Relaxed structures from a DFT study of Cl on Si's site in Si (Fd-3m)

They can include metastable forms and reference structures, such as a clean host or a free molecule. Learned potentials proposed many of the starting structures, and made any amorphous part.

A periodic cell (ClSi215, charge +1), relaxed in HSE06:
216
Lattice="16.3327 0 0 0 0 16.3327 0 -16.3327 0" pbc="T T T"
Si 0.681 -15.653 0.682
Si 6.126 -15.651 0.684
Si 11.568 -15.656 0.678
Si 3.402 -12.928 0.678
Si 8.848 -12.93 0.679
Si 14.29 -12.933 0.676
Si 0.679 -10.215 0.673
Si 6.126 -10.209 0.679
Si 11.567 -10.21 0.678
Si 3.401 -7.49 0.681
Si 8.848 -7.488 0.679
Si 14.288 -7.495 0.686
Si 0.678 -4.77 0.682
Si 6.123 -4.769 0.682
Si 11.571 -4.766 0.68
Si 3.402 -2.045 0.681
Si 8.839 -2.047 0.693
Si 14.288 -2.047 0.682
Si 4.762 -14.29 2.039
Si 10.211 -14.29 2.037
Si 15.652 -14.29 2.039
Si 2.041 -11.569 2.038
Si 7.487 -11.569 2.039
Si 12.93 -11.569 2.036
Si 4.765 -8.848 2.04
Si 10.208 -8.848 2.04
Si 15.652 -8.849 2.04
Si 2.041 -6.128 2.042
Si 7.487 -6.127 2.04
Si 12.93 -6.127 2.043
Si 4.762 -3.407 2.041
Si 10.211 -3.406 2.043
Si 15.652 -3.406 2.041
Si 2.043 -0.682 2.04
Si 7.479 -0.682 2.04
Si 12.929 -0.682 2.04
Si 3.402 -15.651 3.399
Si 8.839 -15.65 3.387
Si 14.288 -15.65 3.397
Si 0.678 -12.926 3.397
Si 6.123 -12.928 3.398
Si 11.571 -12.93 3.399
Si 3.401 -10.207 3.398
Si 8.848 -10.209 3.4
Si 14.288 -10.202 3.394
Si 0.679 -7.482 3.406
Si 6.126 -7.488 3.4
Si 11.567 -7.486 3.402
Si 3.402 -4.768 3.402
Si 8.848 -4.766 3.4
Si 14.29 -4.763 3.404
Si 0.681 -2.043 3.398
Si 6.127 -2.046 3.396
Si 11.568 -2.041 3.401
Si 15.651 -11.556 4.747
Si 4.778 -0.674 4.748
Si 10.188 -0.682 4.742
Si 2.043 -14.286 4.757
Si 7.49 -14.287 4.754
Si 12.929 -14.293 4.762
Si 4.763 -11.566 4.758
Si 10.212 -11.568 4.76
Si 2.041 -8.846 4.76
Si 7.487 -8.848 4.761
Si 12.93 -8.845 4.761
Si 4.764 -6.127 4.761
Si 10.208 -6.126 4.762
Si 15.651 -6.115 4.773
Si 2.043 -3.4 4.76
Si 7.485 -3.406 4.758
Si 12.929 -3.404 4.764
Si 15.652 -0.679 4.753
Si 6.135 -15.651 6.114
Si 11.54 -15.651 6.098
Si 0.675 -15.648 6.111
Si 3.404 -12.928 6.119
Si 8.848 -12.927 6.119
Si 14.29 -12.913 6.105
Si 0.678 -10.206 6.118
Si 6.123 -10.207 6.12
Si 11.571 -10.208 6.122
Si 3.402 -7.486 6.12
Si 8.848 -7.488 6.122
Si 14.29 -7.484 6.125
Si 6.129 -4.77 6.118
Si 11.567 -4.764 6.124
Si 0.688 -4.747 6.141
Si 3.433 -2.051 6.098
Si 8.843 -2.044 6.115
Si 14.287 -2.028 6.117
Si 2.103 -0.642 7.435
Si 4.784 -14.279 7.47
Si 10.204 -14.29 7.482
Si 15.657 -14.268 7.46
Si 2.043 -11.566 7.477
Si 7.49 -11.562 7.478
Si 12.929 -11.571 7.484
Si 4.762 -8.847 7.481
Si 10.211 -8.845 7.482
Si 15.652 -8.847 7.482
Si 2.043 -6.129 7.488
Si 7.485 -6.13 7.482
Si 12.929 -6.124 7.484
Si 4.776 -3.406 7.482
Si 10.196 -3.409 7.479
Si 15.627 -3.381 7.507
Si 7.489 -0.681 7.479
Si 12.878 -0.699 7.45
Si 14.066 -15.461 8.653
Si 0.899 -2.157 8.731
Si 3.447 -15.647 8.839
Si 8.843 -15.65 8.842
Si 0.675 -12.919 8.84
Si 6.135 -12.923 8.842
Si 11.54 -12.907 8.843
Si 3.402 -10.207 8.843
Si 8.839 -10.195 8.841
Si 14.288 -10.206 8.841
Si 0.681 -7.49 8.845
Si 6.127 -7.493 8.842
Si 11.568 -7.487 8.847
Si 3.433 -4.79 8.837
Si 8.843 -4.773 8.844
Si 6.138 -2.047 8.841
Si 11.544 -2.045 8.843
Si 14.287 -4.771 8.86
Si 7.49 -14.287 10.205
Si 12.878 -14.258 10.223
Si 2.103 -14.244 10.166
Si 4.778 -11.557 10.199
Si 10.188 -11.55 10.206
Si 15.652 -11.561 10.204
Si 2.043 -8.848 10.206
Si 7.479 -8.849 10.206
Si 12.929 -8.848 10.206
Si 4.778 -6.141 10.214
Si 10.188 -6.146 10.206
Si 15.652 -6.135 10.209
Si 2.104 -3.453 10.246
Si 7.489 -3.41 10.207
Si 12.878 -3.438 10.189
Si 4.79 -0.682 10.206
Si 10.194 -0.682 10.206
Cl 16.161 -0.685 10.208
Si 11.544 -15.651 11.569
Si 6.138 -15.649 11.572
Si 3.432 -12.907 11.576
Si 8.843 -12.924 11.568
Si 14.287 -12.925 11.552
Si 0.681 -10.206 11.567
Si 6.126 -10.204 11.57
Si 11.568 -10.21 11.565
Si 3.402 -7.49 11.57
Si 8.839 -7.501 11.571
Si 14.288 -7.491 11.571
Si 0.675 -4.777 11.572
Si 6.136 -4.774 11.57
Si 11.54 -4.79 11.569
Si 3.447 -2.049 11.573
Si 8.843 -2.046 11.571
Si 0.897 -15.541 11.68
Si 14.064 -2.238 11.763
Si 4.776 -14.29 12.93
Si 10.196 -14.287 12.934
Si 15.627 -14.315 12.905
Si 2.043 -11.568 12.924
Si 7.485 -11.566 12.93
Si 12.929 -11.573 12.929
Si 10.211 -8.851 12.93
Si 4.762 -8.849 12.931
Si 15.652 -8.849 12.931
Si 2.043 -6.131 12.935
Si 7.49 -6.134 12.934
Si 12.929 -6.126 12.928
Si 4.784 -3.418 12.942
Si 10.204 -3.406 12.931
Si 7.49 -0.683 12.934
Si 15.658 -3.429 12.954
Si 2.103 -0.721 12.977
Si 12.878 -0.664 12.962
Si 8.843 -15.653 14.297
Si 14.287 -15.668 14.295
Si 3.432 -15.645 14.314
Si 0.688 -12.95 14.271
Si 6.129 -12.927 14.294
Si 11.567 -12.933 14.288
Si 3.402 -10.21 14.293
Si 8.848 -10.209 14.291
Si 14.29 -10.212 14.288
Si 0.678 -7.491 14.295
Si 6.123 -7.49 14.293
Si 11.571 -7.489 14.29
Si 3.404 -4.769 14.293
Si 8.848 -4.769 14.294
Si 14.291 -4.783 14.308
Si 0.675 -2.048 14.302
Si 6.136 -2.046 14.298
Si 11.54 -2.045 14.314
Si 12.929 -14.292 15.648
Si 15.651 -11.582 15.639
Si 2.043 -14.296 15.653
Si 7.485 -14.291 15.655
Si 4.764 -11.569 15.651
Si 10.208 -11.57 15.65
Si 2.041 -8.85 15.652
Si 12.93 -8.852 15.652
Si 7.487 -8.849 15.652
Si 4.763 -6.13 15.654
Si 10.212 -6.128 15.652
Si 15.651 -6.141 15.665
Si 2.043 -3.411 15.655
Si 7.49 -3.41 15.658
Si 12.93 -3.404 15.65
Si 4.778 -0.69 15.664
Si 10.188 -0.682 15.671
Si 15.652 -0.684 15.66
